Relaxed structures from a DFT study of the gas-phase oxidative addition Ru(CO)3 + Si2H6 → Ru(SiH3)2(CO)3

They can include metastable forms and fragments. Learned potentials proposed many of the starting structures.

A free molecule (3 C, 6 H, 3 O, 1 Ru and 2 Si atoms, singlet), relaxed in ωB97X-D3(BJ):
15
pbc="F F F"
Ru -0.635 0.425 -0.661
C 0.906 0.362 -1.825
O 1.851 0.297 -2.456
C -1.804 -0.685 -1.774
O -2.436 -1.418 -2.372
C -1.802 0.527 0.883
O -2.432 0.568 1.829
Si 0.898 1.576 0.833
H 0.852 1.087 2.241
H 2.328 1.529 0.421
H 0.51 3.023 0.871
Si 0.28 -1.478 0.33
H -0.402 -1.823 1.608
H 1.73 -1.327 0.637
H 0.156 -2.664 -0.565
